Relaxed structures: I4/mcm Mo5Si3(110) on Pn-3m SiC2N4(110)

4 cells of Mo5Si3(110) on 2 of SiC2N4(110), with [001] along [1-10]; the film is strained by −2.5% and −4.0% in the plane and +2.6% along its normal. The learned potential PET-MAD placed the film on the substrate, for up to three pairs of terminations. DFT then relaxed up to 6 Å on each side of the interface, with the rest of the substrate held and the rest of the film rigid, and the same atoms of each slab alone.

The interface (32 C, 80 Mo, 64 N and 64 Si atoms), relaxed in r2SCAN+rVV10:
240
Lattice="0 9.3895 0 -13.2788 0 0 0 0 46.08" pbc="T T F"
N -11.445 4.974 6.943
N -4.805 4.974 6.943
C -11.819 5.056 8.06
C -5.18 5.056 8.06
N -12.145 5.14 9.285
N -5.506 5.14 9.285
N -8.616 1.501 10.166
N -1.976 1.501 10.166
C -8.211 2.673 10.281
C -1.571 2.673 10.281
N -7.821 6.465 10.305
N -1.181 6.465 10.305
N -7.727 3.739 10.352
N -1.087 3.739 10.352
Si -6.686 5.148 10.388
Si -0.047 5.148 10.388
C -8.546 7.362 10.519
C -1.906 7.362 10.519
N -9.402 8.237 10.763
N -2.762 8.237 10.763
Si -9.59 0.442 10.917
Si -2.95 0.442 10.917
N -10.851 1.003 11.818
N -4.212 1.003 11.818
N -12.755 5.235 11.979
N -6.115 5.235 11.979
C -11.583 0.453 12.642
C -4.943 0.453 12.642
C -11.822 4.982 12.704
C -5.182 4.982 12.704
N -12.313 0 13.45
N -5.674 0 13.45
N -10.925 4.695 13.45
N -4.286 4.695 13.45
Si -6.639 0 14.816
Si 0 0 14.816
N -7.605 1.366 14.816
N -0.966 1.366 14.816
C -8.299 2.347 14.816
C -1.66 2.347 14.816
N -8.993 3.329 14.816
N -2.354 3.329 14.816
Si -9.959 4.695 14.816
Si -3.32 4.695 14.816
N -8.993 6.061 14.816
N -2.354 6.061 14.816
C -8.299 7.042 14.816
C -1.66 7.042 14.816
N -7.605 8.024 14.816
N -0.966 8.024 14.816
N -12.313 0 16.182
N -5.674 0 16.182
N -10.925 4.695 16.182
N -4.286 4.695 16.182
C -11.619 0 17.163
C -4.98 0 17.163
C -11.619 4.695 17.163
C -4.98 4.695 17.163
N -10.925 0 18.145
N -4.286 0 18.145
N -12.313 4.695 18.145
N -5.674 4.695 18.145
Si -9.959 0 19.511
Si -3.32 0 19.511
N -8.993 1.366 19.511
N -2.354 1.366 19.511
C -8.299 2.347 19.511
C -1.66 2.347 19.511
N -7.605 3.329 19.511
N -0.966 3.329 19.511
Si -6.639 4.695 19.511
Si 0 4.695 19.511
N -7.605 6.061 19.511
N -0.966 6.061 19.511
C -8.299 7.042 19.511
C -1.66 7.042 19.511
N -8.993 8.024 19.511
N -2.354 8.024 19.511
N -11.078 0.042 20.784
N -4.433 9.365 20.786
N -12.299 4.714 20.88
N -5.661 4.683 20.882
C -11.956 0.685 21.306
C -5.322 8.735 21.305
C -11.513 4.388 21.741
C -4.886 5.031 21.745
N -12.824 1.333 21.84
N -6.202 8.101 21.834
N -2.11 0.502 22.492
N -8.767 8.932 22.496
N -10.712 4.142 22.607
N -4.095 5.301 22.614
C -9.129 0.659 22.841
N -1.291 3.223 22.8
N -7.929 6.221 22.819
C -2.482 8.778 22.834
Si -0.85 1.559 22.886
Si -7.498 7.888 22.893
N -9.556 1.755 23.079
N -2.92 7.684 23.065
C -1.43 4.272 23.366
C -8.061 5.17 23.38
Si -3.258 6.171 23.847
Si -9.893 3.273 23.854
N -8.236 4.054 23.899
N -1.61 5.384 23.889
N -0.432 1.329 24.494
N -7.07 8.143 24.494
C -12.938 0.747 25.359
C -6.296 8.724 25.359
N -5.659 0.487 25.537
N -12.295 8.988 25.534
Si -9.395 1.146 26.193
Mo -8.09 3.614 26.183
Si -2.867 3.618 26.226
Si -9.504 5.859 26.224
Mo -1.464 5.866 26.191
Si -2.76 8.333 26.188
Mo -1.529 1.389 26.297
Mo -10.703 3.471 26.283
Mo -4.076 6.003 26.282
Mo -8.168 8.092 26.299
Mo -4.077 1.335 26.377
Mo -10.715 8.143 26.378
Mo -11.819 1.207 27.127
Mo -7.043 1.22 27.079
Mo -5.181 8.274 27.133
Mo -0.405 8.258 27.075
Mo -5.154 3.66 27.263
Mo -0.48 3.653 27.27
Mo -11.79 5.817 27.261
Mo -7.12 5.827 27.274
Mo -9.473 0.006 28.632
Mo -2.828 0.085 28.63
Si -0.563 1.226 28.631
Mo -9.474 2.336 28.602
Si -7.226 3.481 28.638
Mo -9.454 4.703 28.641
Mo -2.812 4.778 28.636
Si -0.585 6.001 28.636
Mo -2.832 7.146 28.595
Si -7.206 8.257 28.633
Si -5.094 1.267 28.671
Mo -2.811 2.454 28.701
Si -11.712 3.523 28.679
Si -5.071 5.958 28.681
Mo -9.454 7.028 28.702
Si -11.737 8.212 28.67
Mo -11.828 1.199 30.02
Mo -7.135 1.203 30.002
Mo -5.18 3.576 30.016
Mo -0.493 3.584 30.028
Mo -11.819 5.904 30.017
Mo -7.133 5.9 30.029
Mo -5.189 8.283 30.02
Mo -0.496 8.279 30.003
Si -9.476 1.212 30.966
Si -2.838 3.599 30.998
Si -9.477 5.883 30.998
Si -2.838 8.269 30.965
Mo -4.142 1.227 31.11
Mo -1.526 1.228 31.112
Mo -10.785 3.554 31.104
Mo -8.157 3.55 31.103
Mo -4.146 5.928 31.104
Mo -1.518 5.932 31.101
Mo -10.781 8.256 31.11
Mo -8.166 8.254 31.113
Si -12.792 0.047 32.133
Si -6.153 0.047 32.127
Si -12.792 2.394 32.127
Si -6.153 2.395 32.133
Si -12.792 4.742 32.133
Si -6.153 4.742 32.127
Si -12.792 7.089 32.127
Si -6.153 7.089 32.133
Mo -10.785 1.219 33.165
Mo -8.161 1.218 33.165
Mo -4.145 3.567 33.165
Mo -1.522 3.566 33.165
Mo -10.785 5.914 33.165
Mo -8.161 5.913 33.165
Mo -4.145 8.261 33.165
Mo -1.522 8.26 33.165
Si -2.832 1.219 33.29
Si -9.471 3.566 33.29
Si -2.832 5.913 33.29
Si -9.471 8.261 33.29
Mo -5.179 1.218 34.203
Mo -0.489 1.219 34.202
Mo -11.818 3.566 34.203
Mo -7.128 3.566 34.202
Mo -5.179 5.913 34.203
Mo -0.489 5.914 34.202
Mo -11.818 8.261 34.203
Mo -7.128 8.261 34.202
Mo -9.473 0.039 35.608
Mo -2.834 0.048 35.607
Si -11.737 1.217 35.606
Si -7.209 1.22 35.605
Mo -9.473 2.396 35.607
Mo -2.834 2.387 35.608
Si -5.097 3.564 35.606
Si -0.569 3.567 35.605
Mo -9.473 4.734 35.608
Mo -2.834 4.743 35.607
Si -11.737 5.912 35.606
Si -7.209 5.915 35.605
Mo -9.473 7.09 35.607
Mo -2.834 7.082 35.608
Si -5.097 8.259 35.606
Si -0.569 8.262 35.605
Mo -5.155 1.218 37.029
Mo -0.509 1.218 37.033
Mo -11.794 3.566 37.029
Mo -7.149 3.566 37.033
Mo -5.155 5.913 37.029
Mo -0.509 5.913 37.033
Mo -11.794 8.261 37.029
Mo -7.149 8.261 37.033
Mo -10.788 1.217 37.998
Mo -8.147 1.213 38.004
Mo -4.149 3.565 37.998
Mo -1.508 3.561 38.004
Mo -10.788 5.912 37.998
Mo -8.147 5.908 38.004
Mo -4.149 8.259 37.998
Mo -1.508 8.255 38.004
Si -2.831 1.216 38.069
Si -9.47 3.564 38.069
Si -2.831 5.911 38.069
Si -9.47 8.259 38.069
Si -12.791 0.044 39.125
Si -6.145 0.045 39.129
Si -12.784 2.392 39.129
Si -6.151 2.391 39.125
Si -12.791 4.738 39.125
Si -6.145 4.739 39.129
Si -12.784 7.087 39.129
Si -6.151 7.086 39.125

The strained slab of I4/mcm Mo5Si3(110) alone (80 Mo and 48 Si atoms), relaxed in r2SCAN+rVV10:
128
Lattice="0 9.3895 0 -13.2788 0 0 0 0 26.88" pbc="T T F"
Si -9.533 1.24 6.882
Si -2.894 3.588 6.882
Si -9.533 5.935 6.882
Si -2.893 8.283 6.882
Mo -4.164 1.24 7.149
Mo -1.624 1.241 7.149
Mo -10.802 3.588 7.149
Mo -8.262 3.588 7.149
Mo -4.164 5.935 7.149
Mo -1.624 5.936 7.149
Mo -10.803 8.283 7.148
Mo -8.263 8.283 7.149
Mo -11.93 1.241 7.979
Mo -7.136 1.24 7.979
Mo -5.291 3.588 7.979
Mo -0.497 3.588 7.979
Mo -11.929 5.935 7.979
Mo -7.136 5.935 7.979
Mo -5.29 8.283 7.979
Mo -0.497 8.283 7.979
Mo -9.533 0.082 9.407
Mo -2.894 0.051 9.406
Mo -9.533 2.399 9.406
Mo -2.894 2.429 9.407
Mo -2.894 4.746 9.406
Mo -9.533 4.777 9.407
Mo -9.533 7.094 9.406
Mo -2.894 7.124 9.407
Si -5.139 1.24 9.457
Si -0.649 1.241 9.456
Si -11.778 3.588 9.456
Si -7.288 3.588 9.457
Si -5.138 5.935 9.457
Si -0.648 5.936 9.456
Si -11.778 8.283 9.457
Si -7.288 8.283 9.456
Mo -11.879 1.24 10.787
Mo -7.187 1.241 10.787
Mo -5.24 3.588 10.787
Mo -0.547 3.588 10.786
Mo -11.879 5.935 10.787
Mo -7.187 5.936 10.787
Mo -5.24 8.283 10.787
Mo -0.547 8.283 10.786
Si -9.533 1.24 11.754
Si -2.894 3.588 11.754
Si -9.533 5.935 11.754
Si -2.894 8.283 11.754
Mo -4.201 1.241 11.887
Mo -1.587 1.24 11.886
Mo -10.84 3.588 11.887
Mo -8.226 3.587 11.886
Mo -4.201 5.935 11.887
Mo -1.587 5.935 11.886
Mo -10.84 8.283 11.887
Mo -8.226 8.282 11.886
Si -12.853 0.068 12.911
Si -6.214 0.067 12.905
Si -12.853 2.415 12.905
Si -6.214 2.415 12.911
Si -12.853 4.762 12.911
Si -6.214 4.762 12.905
Si -12.853 7.109 12.905
Si -6.214 7.11 12.911
Mo -10.846 1.24 13.943
Mo -8.222 1.239 13.943
Mo -4.207 3.587 13.943
Mo -1.583 3.586 13.943
Mo -10.846 5.934 13.943
Mo -8.222 5.934 13.943
Mo -4.207 8.282 13.943
Mo -1.583 8.281 13.943
Si -2.893 1.239 14.068
Si -9.532 3.587 14.068
Si -2.893 5.934 14.068
Si -9.532 8.281 14.068
Mo -5.24 1.239 14.981
Mo -0.55 1.24 14.98
Mo -11.879 3.586 14.981
Mo -7.189 3.587 14.98
Mo -5.24 5.934 14.981
Mo -0.55 5.934 14.98
Mo -11.879 8.281 14.981
Mo -7.189 8.282 14.98
Mo -9.534 0.06 16.386
Mo -2.895 0.069 16.385
Si -11.798 1.237 16.384
Si -7.27 1.24 16.384
Mo -9.535 2.416 16.385
Mo -2.895 2.407 16.386
Si -5.159 3.585 16.384
Si -0.631 3.588 16.384
Mo -9.534 4.755 16.386
Mo -2.895 4.764 16.385
Si -11.798 5.932 16.384
Si -7.27 5.935 16.384
Mo -9.535 7.111 16.385
Mo -2.895 7.102 16.386
Si -5.159 8.28 16.384
Si -0.631 8.283 16.384
Mo -5.216 1.239 17.807
Mo -0.57 1.239 17.811
Mo -11.856 3.586 17.807
Mo -7.21 3.586 17.811
Mo -5.216 5.934 17.807
Mo -0.57 5.934 17.811
Mo -11.856 8.281 17.807
Mo -7.21 8.281 17.811
Mo -10.849 1.238 18.776
Mo -8.209 1.234 18.782
Si -2.892 1.237 18.848
Si -9.532 3.584 18.848
Mo -4.21 3.585 18.776
Mo -1.569 3.581 18.782
Mo -10.849 5.933 18.776
Mo -8.209 5.929 18.782
Si -2.892 5.932 18.848
Si -9.532 8.279 18.848
Mo -4.21 8.28 18.776
Mo -1.569 8.276 18.782
Si -12.852 0.064 19.903
Si -6.206 0.065 19.907
Si -12.845 2.413 19.907
Si -6.212 2.412 19.903
Si -12.852 4.759 19.903
Si -6.206 4.76 19.907
Si -12.845 7.107 19.907
Si -6.212 7.106 19.903

The interface (32 C, 80 Mo, 64 N and 64 Si atoms), relaxed in r2SCAN+rVV10:
240
Lattice="0 9.3895 0 -13.2788 0 0 0 0 46.08" pbc="T T F"
N -11.445 4.974 6.506
N -4.805 4.974 6.506
C -11.819 5.056 7.623
C -5.18 5.056 7.623
N -12.145 5.14 8.848
N -5.506 5.14 8.848
N -8.616 1.501 9.729
N -1.976 1.501 9.729
C -8.211 2.673 9.844
C -1.571 2.673 9.844
N -7.727 3.739 9.915
N -1.087 3.739 9.915
N -7.821 6.465 9.867
N -1.181 6.465 9.867
Si -6.686 5.148 9.951
Si -0.047 5.148 9.951
C -8.546 7.362 10.082
C -1.906 7.362 10.082
N -9.402 8.237 10.326
N -2.762 8.237 10.326
Si -9.59 0.442 10.48
Si -2.95 0.442 10.48
N -10.851 1.003 11.381
N -4.212 1.003 11.381
N -12.755 5.235 11.542
N -6.115 5.235 11.542
C -11.583 0.453 12.205
C -4.943 0.453 12.205
C -11.822 4.982 12.267
C -5.182 4.982 12.267
N -12.313 0 13.013
N -5.674 0 13.013
N -10.925 4.695 13.013
N -4.286 4.695 13.013
Si -6.639 0 14.379
Si 0 0 14.379
N -7.605 1.366 14.379
N -0.966 1.366 14.379
C -8.299 2.347 14.379
C -1.66 2.347 14.379
N -8.993 3.329 14.379
N -2.354 3.329 14.379
Si -9.959 4.695 14.379
Si -3.32 4.695 14.379
N -8.993 6.061 14.379
N -2.354 6.061 14.379
C -8.299 7.042 14.379
C -1.66 7.042 14.379
N -7.605 8.024 14.379
N -0.966 8.024 14.379
N -12.313 0 15.745
N -5.674 0 15.745
N -10.925 4.695 15.745
N -4.286 4.695 15.745
C -11.619 0 16.727
C -4.98 0 16.727
C -11.619 4.695 16.727
C -4.98 4.695 16.727
N -10.925 0 17.708
N -4.286 0 17.708
N -12.313 4.695 17.708
N -5.674 4.695 17.708
Si -9.959 0 19.074
Si -3.32 0 19.074
N -8.993 1.366 19.074
N -2.354 1.366 19.074
C -8.299 2.347 19.074
C -1.66 2.347 19.074
N -7.605 3.329 19.074
N -0.966 3.329 19.074
Si -6.639 4.695 19.074
Si 0 4.695 19.074
N -7.605 6.061 19.074
N -0.966 6.061 19.074
C -8.299 7.042 19.074
C -1.66 7.042 19.074
N -8.993 8.024 19.074
N -2.354 8.024 19.074
N -4.372 0.008 20.39
N -5.667 4.679 20.449
N -11.022 9.337 20.378
C -12.15 0.346 20.538
N -12.305 4.681 20.459
N -0.014 0.71 20.694
C -5.411 8.878 20.722
N -6.46 8.373 21.047
C -11.81 4.365 21.517
C -5.185 4.904 21.532
Si -0.814 1.071 22.145
N -1.451 2.611 22.095
C -1.715 3.732 22.443
N -8.809 9.156 22.355
N -2.037 9.347 22.417
C -9.146 0.93 22.475
N -9.53 2.069 22.509
Si -7.332 8.34 22.507
N -11.34 4.099 22.602
N -4.719 5.077 22.637
N -1.964 4.886 22.713
C -2.565 8.31 22.737
C -8.172 5.698 23.021
N -7.58 6.75 22.958
N -3.192 7.324 23.027
N -8.673 4.605 23.078
N -12.882 0.966 23.355
Si -9.932 3.488 23.381
Si -3.322 5.673 23.432
N -6.366 9.195 23.624
C -13.01 0.187 24.275
C -6.481 0.772 24.339
N -6.564 1.722 25.11
N -13.155 8.801 25.203
Si -9.886 3.037 25.717
Si -3.217 0.637 25.8
Si -3.26 5.355 25.763
Si -9.842 7.67 25.806
Mo -7.895 1.843 26.828
Mo -5.196 1.792 26.798
Si -6.553 4.298 26.817
Mo -1.263 8.859 26.831
Si -13.208 1.975 26.859
Mo -1.295 4.193 26.94
Si -13.168 6.359 26.855
Mo -7.955 6.529 26.926
Si -6.544 8.705 26.897
Mo -11.802 8.809 26.855
Mo -11.831 4.149 26.959
Mo -5.193 6.506 26.975
Mo -10.848 1.71 27.721
Mo -2.252 1.837 27.826
Mo -4.206 4.049 27.756
Mo -8.883 4.173 27.795
Mo -10.822 6.485 27.836
Mo -2.25 6.604 27.767
Mo -4.192 8.842 27.829
Mo -8.891 8.966 27.799
Mo -13.17 0.638 29.214
Mo -6.555 0.638 29.228
Mo -6.539 2.98 29.208
Mo -13.186 7.682 29.223
Si -4.277 1.791 29.254
Si -8.829 1.856 29.252
Mo -13.175 2.98 29.279
Si -10.904 4.136 29.269
Si -2.179 4.188 29.267
Mo -13.185 5.339 29.277
Mo -6.524 5.319 29.261
Si -8.793 6.499 29.276
Si -4.258 6.48 29.275
Mo -6.54 7.682 29.284
Si -10.906 8.835 29.275
Si -2.169 8.874 29.267
Mo -10.852 1.808 30.628
Mo -2.229 1.814 30.641
Mo -8.876 4.155 30.637
Mo -4.206 4.155 30.632
Mo -10.843 6.501 30.634
Mo -2.235 6.509 30.635
Mo -8.869 8.856 30.633
Mo -4.211 8.851 30.642
Si -13.177 1.794 31.591
Si -6.541 4.146 31.583
Si -13.181 6.516 31.591
Si -6.542 8.864 31.596
Mo -7.85 1.81 31.711
Mo -5.229 1.81 31.708
Mo -11.868 4.157 31.708
Mo -1.211 4.157 31.711
Mo -7.85 6.505 31.711
Mo -5.229 6.505 31.708
Mo -11.868 8.852 31.708
Mo -1.211 8.852 31.711
Si -9.86 0.638 32.741
Si -3.221 0.638 32.746
Si -9.86 2.986 32.746
Si -3.221 2.985 32.741
Si -9.86 5.333 32.741
Si -3.221 5.333 32.746
Si -9.86 7.68 32.746
Si -3.221 7.68 32.741
Mo -11.869 1.809 33.778
Mo -1.214 1.81 33.779
Mo -7.853 4.158 33.779
Mo -5.229 4.157 33.778
Mo -11.869 6.504 33.778
Mo -1.214 6.505 33.779
Mo -7.853 8.852 33.779
Mo -5.229 8.851 33.778
Si -6.539 1.81 33.903
Si -13.179 4.157 33.903
Si -6.539 6.504 33.903
Si -13.179 8.852 33.903
Mo -8.889 1.812 34.82
Mo -4.193 1.808 34.821
Mo -10.832 4.156 34.821
Mo -2.25 4.16 34.82
Mo -8.889 6.507 34.82
Mo -4.193 6.503 34.821
Mo -10.832 8.85 34.821
Mo -2.25 8.854 34.82
Mo -13.178 0.626 36.23
Mo -6.545 0.644 36.227
Si -10.925 1.784 36.207
Si -2.155 1.837 36.21
Mo -13.184 2.992 36.227
Mo -6.539 2.973 36.23
Si -4.285 4.132 36.207
Si -8.795 4.184 36.21
Mo -13.178 5.32 36.23
Mo -6.545 5.339 36.227
Si -10.925 6.479 36.207
Si -2.155 6.531 36.21
Mo -13.184 7.686 36.227
Mo -6.539 7.668 36.23
Si -4.285 8.826 36.207
Si -8.795 8.879 36.21
Mo -4.206 1.749 37.624
Mo -8.873 1.87 37.624
Mo -10.845 4.096 37.624
Mo -2.234 4.217 37.624
Mo -4.206 6.444 37.624
Mo -8.873 6.564 37.624
Mo -10.845 8.791 37.624
Mo -2.234 8.912 37.624
Mo -11.824 1.783 38.585
Mo -1.248 1.828 38.587
Mo -5.185 4.13 38.585
Mo -7.887 4.176 38.587
Mo -11.824 6.478 38.585
Mo -1.248 6.523 38.587
Mo -5.185 8.825 38.585
Mo -7.887 8.871 38.587
Si -6.538 1.803 38.673
Si -13.178 4.15 38.673
Si -6.538 6.498 38.673
Si -13.178 8.845 38.673
Si -9.856 0.63 39.628
Si -3.217 2.978 39.628
Si -9.856 5.325 39.628
Si -3.217 7.673 39.628

The strained slab of I4/mcm Mo5Si3(110) alone (80 Mo and 48 Si atoms), relaxed in r2SCAN+rVV10:
128
Lattice="0 9.3895 0 -13.2788 0 0 0 0 26.88" pbc="T T F"
Si -3.188 0.633 6.532
Si -9.828 2.981 6.532
Si -3.188 5.328 6.532
Si -9.828 7.675 6.532
Si -13.148 1.808 7.436
Si -6.508 4.155 7.436
Si -13.148 6.502 7.437
Si -6.508 8.85 7.436
Mo -7.877 1.828 7.618
Mo -5.139 1.787 7.617
Mo -11.778 4.134 7.617
Mo -1.238 4.176 7.618
Mo -7.877 6.523 7.618
Mo -5.139 6.482 7.617
Mo -11.778 8.829 7.617
Mo -1.238 8.871 7.618
Mo -10.788 1.731 8.524
Mo -2.229 1.885 8.524
Mo -4.149 4.078 8.524
Mo -8.868 4.232 8.524
Mo -10.788 6.426 8.524
Mo -2.229 6.58 8.524
Mo -4.149 8.773 8.524
Mo -8.868 8.927 8.524
Mo -13.145 0.649 9.925
Mo -6.513 0.619 9.924
Mo -13.152 2.966 9.924
Mo -6.506 2.996 9.925
Mo -13.145 5.343 9.925
Mo -6.512 5.314 9.924
Mo -13.152 7.661 9.924
Mo -6.505 7.691 9.925
Si -8.763 1.842 9.97
Si -4.255 1.774 9.969
Si -10.894 4.121 9.969
Si -2.123 4.189 9.97
Si -8.763 6.537 9.97
Si -4.255 6.468 9.969
Si -10.894 8.816 9.969
Si -2.123 8.884 9.97
Mo -10.809 1.804 11.326
Mo -2.209 1.812 11.327
Mo -8.848 4.159 11.327
Mo -4.17 4.151 11.326
Mo -10.809 6.498 11.326
Mo -2.209 6.506 11.327
Mo -4.17 8.846 11.326
Mo -8.848 8.854 11.327
Si -13.149 1.808 12.277
Si -6.509 4.155 12.277
Si -13.149 6.502 12.277
Si -6.509 8.85 12.277
Mo -7.82 1.807 12.404
Mo -5.198 1.807 12.401
Mo -11.837 4.155 12.401
Mo -1.18 4.155 12.404
Mo -7.82 6.502 12.404
Mo -5.198 6.502 12.401
Mo -11.837 8.85 12.401
Mo -1.18 8.85 12.404
Si -9.83 0.635 13.433
Si -3.19 0.636 13.439
Si -9.83 2.983 13.439
Si -3.19 2.983 13.433
Si -9.83 5.33 13.433
Si -3.19 5.331 13.439
Si -9.83 7.678 13.439
Si -3.19 7.678 13.433
Mo -11.838 1.807 14.471
Mo -1.183 1.808 14.472
Mo -7.822 4.155 14.472
Mo -5.199 4.154 14.471
Mo -11.838 6.502 14.471
Mo -1.183 6.503 14.472
Mo -7.822 8.85 14.472
Mo -5.199 8.849 14.471
Si -6.509 1.807 14.596
Si -13.148 4.155 14.596
Si -6.509 6.502 14.596
Si -13.148 8.849 14.596
Mo -8.858 1.81 15.513
Mo -4.162 1.806 15.514
Mo -10.802 4.153 15.514
Mo -2.219 4.157 15.513
Mo -8.858 6.504 15.513
Mo -4.162 6.5 15.514
Mo -10.802 8.848 15.514
Mo -2.219 8.852 15.513
Mo -13.148 0.623 16.922
Mo -6.514 0.642 16.919
Si -10.894 1.782 16.9
Si -2.125 1.834 16.902
Mo -13.153 2.989 16.919
Mo -6.508 2.97 16.922
Si -4.255 4.129 16.9
Si -8.764 4.181 16.902
Mo -13.148 5.318 16.922
Mo -6.514 5.337 16.919
Si -10.894 6.477 16.9
Si -2.125 6.529 16.902
Mo -13.153 7.684 16.919
Mo -6.508 7.665 16.922
Si -4.255 8.824 16.9
Si -8.764 8.876 16.902
Mo -4.175 1.746 18.316
Mo -8.843 1.867 18.317
Mo -10.815 4.094 18.316
Mo -2.203 4.215 18.317
Mo -4.175 6.441 18.316
Mo -8.843 6.562 18.317
Mo -10.815 8.789 18.316
Mo -2.203 8.909 18.317
Mo -11.794 1.78 19.278
Mo -1.217 1.826 19.28
Mo -5.155 4.128 19.278
Mo -7.856 4.173 19.28
Mo -11.794 6.475 19.278
Mo -1.217 6.521 19.28
Mo -5.155 8.822 19.278
Mo -7.856 8.868 19.28
Si -6.508 1.8 19.366
Si -13.147 4.148 19.366
Si -6.508 6.495 19.366
Si -13.147 8.843 19.366
Si -9.825 0.628 20.32
Si -3.186 2.975 20.32
Si -9.825 5.323 20.32
Si -3.186 7.67 20.32
